Relaxed crystal structures

BiScTe3 (R3m), relaxed in r2SCAN:
{"group": "R3m", "cell": {"a": 4.278, "c": 31.605}, "sites": [["Bi", "3a", 0, 0, 0], ["Sc", "3a", 0, 0, 0.2061], ["Te", "3a", 0, 0, 0.3882], ["Te", "3a", 0, 0, 0.5962], ["Te", "3a", 0, 0, 0.8259]]}
